Relaxed structures: Pm-3m CsBr(100) on Pm-3m SrTiO3(100)

4 cells of CsBr(100) on 5 of SrTiO3(100), with [010] along [012]; the film is strained by +2.1% and +2.1% in the plane and −0.9% along its normal. The learned potential PET-MAD placed the film on the substrate, for up to three pairs of terminations. DFT then relaxed up to 6 Å on each side of the interface, with the rest of the substrate held and the rest of the film rigid, and the same atoms of each slab alone.

The interface (20 Br, 20 Cs, 75 O, 25 Sr and 25 Ti atoms), relaxed in r2SCAN+rVV10:
165
Lattice="3.902 7.804 0 -7.804 3.902 0 0 0 56" pbc="T T F"
O -1.954 1.948 7.594
O -5.856 5.85 7.594
O -1.954 5.85 7.594
O 1.948 5.85 7.594
O -1.954 9.752 7.594
Sr -7.8 3.904 7.803
Sr -3.898 3.904 7.803
Sr 0.004 3.904 7.803
Sr -3.898 7.806 7.803
Sr 0.004 7.806 7.803
O -0.001 1.949 9.54
Ti -1.95 1.952 9.495
O -5.854 3.9 9.539
O -1.952 3.9 9.539
O 1.95 3.9 9.539
Ti -5.852 5.854 9.495
O -3.903 5.851 9.54
Ti -1.95 5.854 9.495
O -0.001 5.851 9.54
Ti 1.952 5.854 9.495
O -1.952 7.802 9.539
O 1.95 7.802 9.539
O -3.903 9.753 9.54
Ti -1.95 9.756 9.495
O -0.001 9.753 9.54
O -1.952 1.949 11.506
Sr -7.802 3.903 11.548
Sr -3.9 3.903 11.548
Sr 0.002 3.903 11.548
O -5.854 5.851 11.506
O -1.952 5.851 11.506
O 1.95 5.851 11.506
Sr -3.9 7.805 11.548
Sr 0.002 7.805 11.548
O -1.952 9.753 11.506
O -3.902 1.951 13.441
Ti -1.951 1.951 13.441
O 0 1.951 13.441
O -5.853 3.902 13.441
O -1.951 3.902 13.441
O 1.951 3.902 13.441
Ti -5.853 5.853 13.441
O -3.902 5.853 13.441
Ti -1.951 5.853 13.441
O 0 5.853 13.441
Ti 1.951 5.853 13.441
O -1.951 7.804 13.441
O 1.951 7.804 13.441
O -3.902 9.755 13.441
Ti -1.951 9.755 13.441
Sr 0 0 15.392
O -1.951 1.951 15.392
Sr -3.902 3.902 15.392
Sr 0 3.902 15.392
O -5.853 5.853 15.392
O -1.951 5.853 15.392
O 1.951 5.853 15.392
Sr -3.902 7.804 15.392
Sr 0 7.804 15.392
O -1.951 9.755 15.392
O -3.902 1.951 17.343
Ti -1.951 1.951 17.343
O 0 1.951 17.343
O -5.853 3.902 17.343
O -1.951 3.902 17.343
O 1.951 3.902 17.343
Ti -5.853 5.853 17.343
O -3.902 5.853 17.343
Ti -1.951 5.853 17.343
O 0 5.853 17.343
Ti 1.951 5.853 17.343
O -1.951 7.804 17.343
O 1.951 7.804 17.343
O -3.902 9.755 17.343
Ti -1.951 9.755 17.343
Sr 0 0 19.294
O -1.951 1.951 19.294
Sr -3.902 3.902 19.294
Sr 0 3.902 19.294
O -5.853 5.853 19.294
O -1.951 5.853 19.294
O 1.951 5.853 19.294
Sr -3.902 7.804 19.294
Sr 0 7.804 19.294
O -1.951 9.755 19.294
Ti -1.985 1.924 21.226
O -3.889 1.964 21.228
O -5.837 3.915 21.226
O -1.932 3.913 21.23
Ti -5.88 5.827 21.227
Ti -1.982 5.824 21.227
Ti 1.92 5.826 21.207
O -3.887 5.869 21.228
O 0.013 5.869 21.232
O -5.838 7.814 21.232
O 1.969 7.819 21.228
Ti -1.982 9.733 21.226
O -3.884 9.768 21.228
O 0.015 1.965 21.253
O -1.933 7.817 21.253
O -1.963 1.973 23.202
O -5.813 5.849 23.201
O -1.948 5.847 23.199
O 1.978 5.876 23.157
O -1.923 9.801 23.203
Sr -3.926 3.882 23.317
Sr -0.04 3.871 23.294
Sr -3.915 7.765 23.298
Sr -0.033 7.795 23.29
Sr 3.892 7.791 23.293
Ti 1.898 5.8 24.973
Ti -2.004 1.883 25.053
O 0.039 1.984 25.08
O -1.915 3.945 25.148
Ti -5.918 5.81 25.052
Ti -1.995 5.8 25.052
O 0.05 5.893 25.082
O -5.821 7.849 25.083
O 1.989 7.836 25.098
O -1.913 7.852 25.08
Ti -2.016 9.695 25.053
O -3.867 9.789 25.1
O -3.856 1.996 25.159
O -5.807 3.955 25.16
O -3.847 5.888 25.15
Cs -3.897 3.924 27.914
Cs 1.972 5.899 28.129
Br -0.994 4.941 29.553
Br -4.899 6.831 29.556
Br 1.011 8.842 29.568
Br -2.886 10.737 29.57
Cs 0.009 1.988 31.495
Cs -1.948 7.834 31.496
Cs -3.896 3.936 31.824
Cs 1.954 5.886 31.913
Br -0.971 4.911 33.803
Br -4.873 6.862 33.803
Br 0.98 8.813 33.803
Br -2.922 10.764 33.803
Cs 0.004 1.984 35.92
Cs -3.898 3.935 35.92
Cs 1.955 5.886 35.92
Cs -1.947 7.837 35.92
Br -0.971 4.911 38.036
Br -4.873 6.862 38.036
Br 0.98 8.813 38.036
Br -2.922 10.764 38.036
Cs 0.004 1.984 40.153
Cs -3.898 3.935 40.153
Cs 1.955 5.886 40.153
Cs -1.947 7.837 40.153
Br -0.971 4.911 42.27
Br -4.873 6.862 42.27
Br 0.98 8.813 42.27
Br -2.922 10.764 42.27
Cs 0.006 1.983 44.251
Cs -1.945 7.836 44.251
Cs -3.895 3.934 44.548
Cs 1.958 5.885 44.548
Br -0.967 4.905 46.532
Br -4.872 6.865 46.532
Br 0.981 8.816 46.532
Br -2.918 10.758 46.532
Cs 0.007 1.978 48.257
Cs -1.944 7.831 48.257

The strained slab of Pm-3m CsBr(100) alone (20 Br and 20 Cs atoms), relaxed in r2SCAN+rVV10:
40
Lattice="3.902 7.804 0 -7.804 3.902 0 0 0 33.6" pbc="T T F"
Cs -3.902 3.936 6.693
Cs 1.951 5.887 6.693
Br -0.977 4.915 8.315
Br -4.878 6.863 8.315
Br 0.975 8.814 8.315
Br -2.928 10.768 8.315
Cs -0.003 1.988 10.27
Cs -1.954 7.841 10.27
Cs -3.905 3.94 10.609
Cs 1.948 5.891 10.609
Br -0.98 4.916 12.567
Br -4.882 6.867 12.567
Br 0.971 8.818 12.567
Br -2.931 10.769 12.567
Cs -0.004 1.99 14.684
Cs -3.906 3.941 14.684
Cs 1.947 5.892 14.684
Cs -1.955 7.843 14.684
Br -0.98 4.916 16.801
Br -4.882 6.867 16.801
Br 0.971 8.818 16.801
Br -2.931 10.769 16.801
Cs -0.004 1.99 18.917
Cs -3.906 3.941 18.917
Cs 1.947 5.892 18.917
Cs -1.955 7.843 18.917
Br -0.98 4.916 21.034
Br -4.882 6.867 21.034
Br 0.971 8.818 21.034
Br -2.931 10.769 21.034
Cs -0.002 1.989 23.016
Cs -1.953 7.842 23.016
Cs -3.904 3.939 23.312
Cs 1.949 5.89 23.312
Br -0.976 4.91 25.296
Br -4.88 6.87 25.296
Br 0.973 8.821 25.296
Br -2.927 10.763 25.296
Cs -0.001 1.983 27.021
Cs -1.952 7.836 27.021

The interface (20 Br, 20 Cs, 75 O, 25 Sr and 25 Ti atoms), relaxed in r2SCAN+rVV10:
165
Lattice="3.902 7.804 0 -7.804 3.902 0 0 0 53.76" pbc="T T F"
O -3.856 1.98 6.593
O 0.046 1.979 6.593
O -5.815 3.937 6.587
O -1.913 3.937 6.587
O -3.856 5.881 6.593
O 0.046 5.881 6.593
O -5.815 7.839 6.587
O -1.913 7.839 6.587
O 1.989 7.839 6.587
O -3.856 9.783 6.593
Ti -2.012 1.904 6.681
Ti -5.914 5.806 6.681
Ti -2.012 5.806 6.681
Ti 1.89 5.806 6.681
Ti -2.012 9.708 6.681
Sr -3.937 3.886 8.421
Sr -0.035 3.886 8.421
Sr -3.937 7.787 8.421
Sr -0.035 7.787 8.421
Sr 3.867 7.787 8.421
O -1.932 1.957 8.522
O -5.834 5.859 8.522
O -1.932 5.859 8.522
O 1.97 5.859 8.522
O -1.932 9.761 8.522
Ti -1.994 1.948 10.489
O -3.88 1.952 10.472
O 0.022 1.952 10.472
O -5.825 3.902 10.473
O -1.923 3.902 10.473
Ti -5.896 5.85 10.489
Ti -1.994 5.85 10.489
Ti 1.908 5.85 10.489
O -3.88 5.854 10.472
O 0.022 5.854 10.472
O -5.825 7.804 10.473
O -1.923 7.804 10.473
O 1.979 7.804 10.473
O -3.88 9.756 10.472
Ti -1.994 9.752 10.489
Sr 0 0 12.411
O -1.951 1.951 12.411
Sr -3.902 3.902 12.411
Sr 0 3.902 12.411
O -5.853 5.853 12.411
O -1.951 5.853 12.411
O 1.951 5.853 12.411
Sr -3.902 7.804 12.411
Sr 0 7.804 12.411
O -1.951 9.755 12.411
O -3.902 1.951 14.362
Ti -1.951 1.951 14.362
O 0 1.951 14.362
O -5.853 3.902 14.362
O -1.951 3.902 14.362
O 1.951 3.902 14.362
Ti -5.853 5.853 14.362
O -3.902 5.853 14.362
Ti -1.951 5.853 14.362
O 0 5.853 14.362
Ti 1.951 5.853 14.362
O -1.951 7.804 14.362
O 1.951 7.804 14.362
O -3.902 9.755 14.362
Ti -1.951 9.755 14.362
Sr 0 0 16.313
O -1.951 1.951 16.313
Sr -3.902 3.902 16.313
Sr 0 3.902 16.313
O -5.853 5.853 16.313
O -1.951 5.853 16.313
O 1.951 5.853 16.313
Sr -3.902 7.804 16.313
Sr 0 7.804 16.313
O -1.951 9.755 16.313
O -3.902 1.951 18.264
Ti -1.951 1.951 18.264
O 0 1.951 18.264
O -5.853 3.902 18.264
O -1.951 3.902 18.264
O 1.951 3.902 18.264
Ti -5.853 5.853 18.264
O -3.902 5.853 18.264
Ti -1.951 5.853 18.264
O 0 5.853 18.264
Ti 1.951 5.853 18.264
O -1.951 7.804 18.264
O 1.951 7.804 18.264
O -3.902 9.755 18.264
Ti -1.951 9.755 18.264
O -1.929 1.926 20.204
Sr -3.902 3.903 20.155
Sr 0.002 3.903 20.163
O -5.874 5.884 20.204
O -1.923 5.874 20.205
O 1.951 5.852 20.224
Sr -3.903 7.808 20.163
Sr -0.001 7.802 20.163
Sr 3.899 7.804 20.162
O -1.979 9.733 20.203
O -5.862 3.919 22.099
O -1.943 3.888 22.107
O -3.886 5.863 22.104
O -0.015 9.748 22.101
Ti -1.966 1.948 22.204
O 0 1.953 22.243
O 1.942 3.909 22.191
Ti -1.948 5.842 22.205
Ti -5.841 5.858 22.205
O 0.006 5.864 22.188
Ti 1.95 5.855 22.225
O -1.951 7.806 22.242
O 1.961 7.8 22.184
O -3.908 9.747 22.187
Ti -1.956 9.771 22.204
Sr -7.791 3.917 23.912
Sr -3.904 3.904 23.855
Sr -0.018 3.892 23.915
Sr -3.89 7.79 23.914
Sr -0.014 7.821 23.913
O -2.092 1.961 24.102
O -1.965 5.719 24.104
O -5.713 5.834 24.101
O -1.935 9.901 24.099
O 1.952 5.859 24.177
Br -0.001 2.014 26.763
Br -1.966 7.854 26.763
Cs 0.983 8.859 28.343
Cs -0.993 4.957 28.356
Cs -4.907 6.892 28.368
Cs -2.923 10.775 28.358
Br -3.912 3.974 30.325
Br 1.94 5.933 30.33
Br -0.01 2.028 30.638
Br -1.961 7.883 30.638
Cs -0.986 4.958 32.596
Cs -4.888 6.909 32.596
Cs 0.965 8.86 32.596
Cs -2.937 10.811 32.596
Br -0.01 2.031 34.713
Br -3.912 3.982 34.713
Br 1.941 5.933 34.713
Br -1.961 7.885 34.713
Cs -0.986 4.958 36.829
Cs -4.888 6.909 36.829
Cs 0.965 8.86 36.829
Cs -2.937 10.811 36.829
Br -0.01 2.031 38.946
Br -3.912 3.982 38.946
Br 1.941 5.933 38.946
Br -1.961 7.885 38.946
Cs -0.986 4.958 41.063
Cs -4.888 6.909 41.063
Cs 0.965 8.86 41.063
Cs -2.937 10.811 41.063
Br -3.912 3.986 43.041
Br 1.941 5.937 43.041
Br -0.007 2.036 43.299
Br -1.958 7.889 43.299
Cs -0.968 4.973 45.303
Cs -4.879 6.918 45.295
Cs 0.974 8.869 45.295
Cs -2.919 10.826 45.303
Br -3.897 4 47.056
Br 1.956 5.951 47.056

The strained slab of Pm-3m CsBr(100) alone (20 Br and 20 Cs atoms), relaxed in r2SCAN+rVV10:
40
Lattice="3.902 7.804 0 -7.804 3.902 0 0 0 33.6" pbc="T T F"
Br -0.036 2.101 6.628
Br -1.98 7.959 6.632
Cs -1.007 5.025 8.318
Cs -4.897 6.947 8.326
Cs 0.953 8.9 8.342
Cs -2.958 10.884 8.323
Br -3.922 4.017 10.313
Br 1.932 5.966 10.312
Br -0.018 2.063 10.604
Br -1.971 7.913 10.605
Cs -0.99 4.979 12.582
Cs -4.893 6.93 12.582
Cs 0.96 8.881 12.582
Cs -2.942 10.832 12.582
Br -0.015 2.052 14.699
Br -3.917 4.003 14.699
Br 1.936 5.954 14.699
Br -1.966 7.905 14.699
Cs -0.99 4.979 16.816
Cs -4.893 6.93 16.816
Cs 0.96 8.881 16.816
Cs -2.942 10.832 16.816
Br -0.015 2.052 18.932
Br -3.917 4.003 18.932
Br 1.936 5.954 18.932
Br -1.966 7.905 18.932
Cs -0.99 4.979 21.049
Cs -4.893 6.93 21.049
Cs 0.96 8.881 21.049
Cs -2.942 10.832 21.049
Br -3.917 4.007 23.027
Br 1.936 5.958 23.027
Br -0.012 2.057 23.285
Br -1.963 7.91 23.285
Cs -0.973 4.994 25.289
Cs -4.884 6.939 25.281
Cs 0.969 8.89 25.281
Cs -2.924 10.847 25.289
Br -3.902 4.02 27.042
Br 1.951 5.971 27.042

The interface (20 Br, 20 Cs, 75 O, 25 Sr and 25 Ti atoms), relaxed in r2SCAN+rVV10:
165
Lattice="3.902 7.804 0 -7.804 3.902 0 0 0 53.76" pbc="T T F"
O -1.954 1.948 6.684
O -5.856 5.85 6.684
O -1.954 5.85 6.684
O 1.948 5.85 6.684
O -1.954 9.752 6.684
Sr -7.8 3.904 6.892
Sr -3.898 3.904 6.892
Sr 0.004 3.904 6.892
Sr -3.898 7.806 6.892
Sr 0.004 7.806 6.892
O -0.001 1.949 8.63
Ti -1.95 1.952 8.584
O -5.854 3.9 8.629
O -1.952 3.9 8.629
O 1.95 3.9 8.629
Ti -5.852 5.854 8.584
O -3.903 5.851 8.63
Ti -1.95 5.854 8.584
O -0.001 5.851 8.63
Ti 1.952 5.854 8.584
O -1.952 7.802 8.629
O 1.95 7.802 8.629
O -3.903 9.753 8.63
Ti -1.95 9.756 8.584
O -0.001 9.753 8.63
O -1.952 1.949 10.595
Sr -7.802 3.903 10.638
Sr -3.9 3.903 10.638
Sr 0.002 3.903 10.638
O -5.854 5.851 10.595
O -1.952 5.851 10.595
O 1.95 5.851 10.595
Sr -3.9 7.805 10.638
Sr 0.002 7.805 10.638
O -1.952 9.753 10.595
O -3.902 1.951 12.53
Ti -1.951 1.951 12.53
O 0 1.951 12.53
O -5.853 3.902 12.53
O -1.951 3.902 12.53
O 1.951 3.902 12.53
Ti -5.853 5.853 12.53
O -3.902 5.853 12.53
Ti -1.951 5.853 12.53
O 0 5.853 12.53
Ti 1.951 5.853 12.53
O -1.951 7.804 12.53
O 1.951 7.804 12.53
O -3.902 9.755 12.53
Ti -1.951 9.755 12.53
Sr 0 0 14.481
O -1.951 1.951 14.481
Sr -3.902 3.902 14.481
Sr 0 3.902 14.481
O -5.853 5.853 14.481
O -1.951 5.853 14.481
O 1.951 5.853 14.481
Sr -3.902 7.804 14.481
Sr 0 7.804 14.481
O -1.951 9.755 14.481
O -3.902 1.951 16.432
Ti -1.951 1.951 16.432
O 0 1.951 16.432
O -5.853 3.902 16.432
O -1.951 3.902 16.432
O 1.951 3.902 16.432
Ti -5.853 5.853 16.432
O -3.902 5.853 16.432
Ti -1.951 5.853 16.432
O 0 5.853 16.432
Ti 1.951 5.853 16.432
O -1.951 7.804 16.432
O 1.951 7.804 16.432
O -3.902 9.755 16.432
Ti -1.951 9.755 16.432
Sr 0 0 18.383
O -1.951 1.951 18.383
Sr -3.902 3.902 18.383
Sr 0 3.902 18.383
O -5.853 5.853 18.383
O -1.951 5.853 18.383
O 1.951 5.853 18.383
Sr -3.902 7.804 18.383
Sr 0 7.804 18.383
O -1.951 9.755 18.383
O -3.878 1.945 20.328
O 0.026 1.943 20.314
Ti -1.974 1.975 20.342
O -5.839 3.883 20.285
O -3.887 5.84 20.308
O -0.004 5.836 20.319
Ti -5.882 5.864 20.299
Ti -1.976 5.891 20.294
Ti 1.92 5.888 20.342
O -1.934 7.803 20.275
O 1.965 7.791 20.3
Ti -1.976 9.78 20.298
O -1.937 3.904 20.386
O -5.835 7.782 20.369
O -3.896 9.737 20.354
O -1.892 9.734 22.249
O -1.875 1.863 22.277
O -5.796 5.717 22.284
O 1.886 5.89 22.291
O -1.985 5.999 22.298
Sr -3.961 7.844 22.328
Sr -3.913 3.909 22.361
Sr -0.002 3.934 22.371
Sr 0.017 7.837 22.37
Sr 3.849 7.828 22.389
O -1.916 3.9 24.01
O -3.856 9.731 24.012
O -3.841 1.922 24.074
Ti -5.905 5.887 24.105
Ti -1.992 5.942 24.113
O -5.821 7.717 24.07
Ti -2.019 9.789 24.075
Ti -2.022 2.057 24.177
Ti 1.891 5.931 24.209
O 0.058 1.912 24.252
O -5.8 3.82 24.338
O 0.015 5.804 24.288
O 1.974 7.749 24.276
O -3.837 5.82 24.412
O -1.901 7.809 24.375
Br -2.542 2.724 26.836
Br -5.09 9.189 26.775
Cs -3.787 5.985 27.685
Cs -1.834 9.857 28.224
Cs 0.111 4.008 28.536
Cs 2.104 7.908 28.744
Br -6.524 4.977 30.284
Br -0.972 6.95 30.294
Br -2.796 3.041 30.647
Br -4.701 8.87 30.613
Cs 0.157 4.008 32.597
Cs -3.745 5.96 32.597
Cs 2.108 7.91 32.597
Cs -1.794 9.861 32.597
Br -2.769 3.033 34.713
Br -6.671 4.984 34.713
Br -0.819 6.935 34.713
Br -4.721 8.886 34.713
Cs 0.157 4.008 36.83
Cs -3.745 5.96 36.83
Cs 2.108 7.91 36.83
Cs -1.794 9.861 36.83
Br -2.769 3.033 38.947
Br -6.671 4.984 38.947
Br -0.819 6.935 38.947
Br -4.721 8.886 38.947
Cs 0.157 4.008 41.064
Cs -3.745 5.96 41.064
Cs 2.108 7.91 41.064
Cs -1.794 9.861 41.064
Br -6.672 4.988 43.042
Br -0.819 6.939 43.042
Br -2.766 3.038 43.3
Br -4.717 8.89 43.3
Cs 0.166 4.017 45.295
Cs -3.728 5.974 45.303
Cs 2.125 7.926 45.303
Cs -1.786 9.87 45.295
Br -6.656 5.001 47.057
Br -0.803 6.952 47.057
